Relaxed structures: CaMn2NP

Films of CaMn2NP with (100) faces were cut to different thicknesses. Each has the bulk's composition, and bare surfaces. Indices refer to the conventional cell of the ordered crystal (Cmcm). The in-plane lattice was held at the bulk's, and all atoms relaxed.

The (100) surface of CaMn2NP (Cmcm), 3.6 Å film, spin-polarized, relaxed in r2SCAN:
20
Lattice="6.9319 0 0 0 10.959 0 0 0 14.7812" pbc="T T F"
Mn 0.325 3.718 6.281
Mn 3.141 3.718 6.281
Mn 3.791 7.241 6.281
Mn 6.607 7.241 6.281
Ca 1.733 0.397 6.641
P 5.199 2.555 6.637
P 1.733 8.404 6.637
Ca 5.199 10.562 6.641
N 0 5.48 6.746
N 3.466 5.48 6.746
N 0 0 8.035
N 3.466 0 8.035
P 1.733 2.925 8.144
Ca 5.199 5.083 8.14
Ca 1.733 5.876 8.14
P 5.199 8.034 8.144
Mn 3.791 1.762 8.5
Mn 6.607 1.762 8.5
Mn 0.325 9.197 8.5
Mn 3.141 9.197 8.5

The (100) surface of CaMn2NP (Cmcm), 3.6 Å film, spin-polarized, relaxed in PBEsol:
20
Lattice="6.7426 0 0 0 10.2864 0 0 0 14.7812" pbc="T T F"
Ca 1.686 0.514 6.4
P 5.057 2.422 6.408
P 1.686 7.864 6.408
Ca 5.057 9.773 6.4
Mn 0.384 3.461 6.643
Mn 2.988 3.461 6.643
Mn 3.755 6.825 6.643
Mn 6.359 6.825 6.643
N 0 5.143 6.823
N 3.371 5.143 6.823
N 0 0 7.958
N 3.371 0 7.958
Mn 3.755 1.682 8.138
Mn 6.359 1.682 8.138
Mn 0.384 8.604 8.138
Mn 2.988 8.604 8.138
P 1.686 2.721 8.373
Ca 5.057 4.629 8.381
Ca 1.686 5.657 8.381
P 5.057 7.565 8.373

The (100) surface of CaMn2NP (Cmcm), 5.3 Å film, spin-polarized, relaxed in r2SCAN:
30
Lattice="6.9319 0 0 0 10.959 0 0 0 16.5623" pbc="T T F"
P 5.199 2.522 6.43
Mn 0.333 3.727 6.434
Mn 3.133 3.727 6.434
Mn 3.799 7.232 6.434
Mn 6.599 7.232 6.434
P 1.733 8.437 6.43
N 0 5.48 6.573
N 3.466 5.48 6.573
Ca 1.733 0.411 6.662
Ca 5.199 10.548 6.662
N 0 0 8.281
N 3.466 0 8.281
Mn 3.856 1.908 8.281
Mn 6.542 1.908 8.281
P 1.733 2.89 8.281
Ca 5.199 5.047 8.281
Ca 1.733 5.912 8.281
P 5.199 8.069 8.281
Mn 0.39 9.051 8.281
Mn 3.076 9.051 8.281
Ca 1.733 0.411 9.9
Ca 5.199 10.548 9.9
N 0 5.48 9.989
N 3.466 5.48 9.989
P 5.199 2.522 10.133
Mn 0.333 3.727 10.128
Mn 3.133 3.727 10.128
Mn 3.799 7.232 10.128
Mn 6.599 7.232 10.128
P 1.733 8.437 10.133

The (100) surface of CaMn2NP (Cmcm), 5.3 Å film, spin-polarized, relaxed in PBEsol:
30
Lattice="6.7426 0 0 0 10.2864 0 0 0 16.5623" pbc="T T F"
Ca 1.686 0.477 6.535
P 5.057 2.358 6.52
N 0 5.143 6.507
N 3.371 5.143 6.507
P 1.686 7.929 6.52
Ca 5.057 9.809 6.535
Mn 0.364 3.457 6.571
Mn 3.007 3.457 6.571
Mn 3.736 6.83 6.571
Mn 6.378 6.83 6.571
N 0 0 8.281
N 3.371 0 8.281
Mn 3.741 1.727 8.281
Mn 6.373 1.727 8.281
P 1.686 2.698 8.281
Ca 5.057 4.71 8.281
Ca 1.686 5.577 8.281
P 5.057 7.589 8.281
Mn 0.37 8.559 8.281
Mn 3.002 8.559 8.281
Ca 1.686 0.477 10.028
P 5.057 2.358 10.042
Mn 0.364 3.457 9.992
Mn 3.007 3.457 9.992
Mn 3.736 6.83 9.992
Mn 6.378 6.83 9.992
P 1.686 7.929 10.042
Ca 5.057 9.809 10.028
N 0 5.143 10.056
N 3.371 5.143 10.056

The (100) surface of CaMn2NP (Cmcm), 7.1 Å film, spin-polarized, relaxed in r2SCAN:
40
Lattice="6.9319 0 0 0 10.959 0 0 0 18.3435" pbc="T T F"
P 5.199 2.503 6.389
Mn 0.309 3.729 6.446
Mn 3.157 3.729 6.446
Mn 3.775 7.23 6.446
Mn 6.623 7.23 6.446
P 1.733 8.456 6.389
Ca 1.733 0.399 6.619
Ca 5.199 10.56 6.619
N 0 5.48 6.657
N 3.466 5.48 6.657
N 0 0 8.137
N 3.466 0 8.137
P 1.733 2.875 8.205
P 5.199 8.084 8.205
Mn 3.871 1.866 8.272
Mn 6.526 1.866 8.272
Ca 5.199 5.067 8.327
Ca 1.733 5.893 8.327
Mn 0.406 9.093 8.272
Mn 3.06 9.093 8.272
Ca 1.733 0.413 10.017
Ca 5.199 10.546 10.017
P 5.199 2.604 10.139
Mn 0.406 3.613 10.072
Mn 3.06 3.613 10.072
Mn 3.871 7.346 10.072
Mn 6.526 7.346 10.072
P 1.733 8.355 10.139
N 0 5.48 10.207
N 3.466 5.48 10.207
N 0 0 11.687
N 3.466 0 11.687
Ca 5.199 5.08 11.725
Ca 1.733 5.879 11.725
Mn 3.775 1.75 11.897
Mn 6.623 1.75 11.897
Mn 0.309 9.209 11.897
Mn 3.157 9.209 11.897
P 1.733 2.977 11.954
P 5.199 7.982 11.954

The (100) surface of CaMn2NP (Cmcm), 7.1 Å film, spin-polarized, relaxed in PBEsol:
40
Lattice="6.7426 0 0 0 10.2864 0 0 0 18.3435" pbc="T T F"
Ca 1.686 0.492 6.52
P 5.057 2.336 6.476
P 1.686 7.95 6.476
Ca 5.057 9.794 6.52
Mn 0.37 3.449 6.557
Mn 3.001 3.449 6.557
N 0 5.143 6.557
N 3.371 5.143 6.557
Mn 3.742 6.837 6.557
Mn 6.372 6.837 6.557
N 0 0 8.214
N 3.371 0 8.214
Mn 3.735 1.725 8.264
Mn 6.379 1.725 8.264
P 1.686 2.725 8.32
Ca 5.057 4.707 8.287
Ca 1.686 5.579 8.287
P 5.057 7.561 8.32
Mn 0.364 8.562 8.264
Mn 3.007 8.562 8.264
P 5.057 2.418 10.023
P 1.686 7.869 10.023
Ca 1.686 0.436 10.056
Mn 0.364 3.419 10.08
Mn 3.007 3.419 10.08
N 0 5.143 10.13
N 3.371 5.143 10.13
Mn 3.735 6.868 10.08
Mn 6.379 6.868 10.08
Ca 5.057 9.85 10.056
N 0 0 11.786
N 3.371 0 11.786
Mn 3.742 1.694 11.787
Mn 6.372 1.694 11.787
Ca 5.057 4.651 11.823
Ca 1.686 5.635 11.823
Mn 0.37 8.593 11.787
Mn 3.001 8.593 11.787
P 1.686 2.807 11.868
P 5.057 7.479 11.868
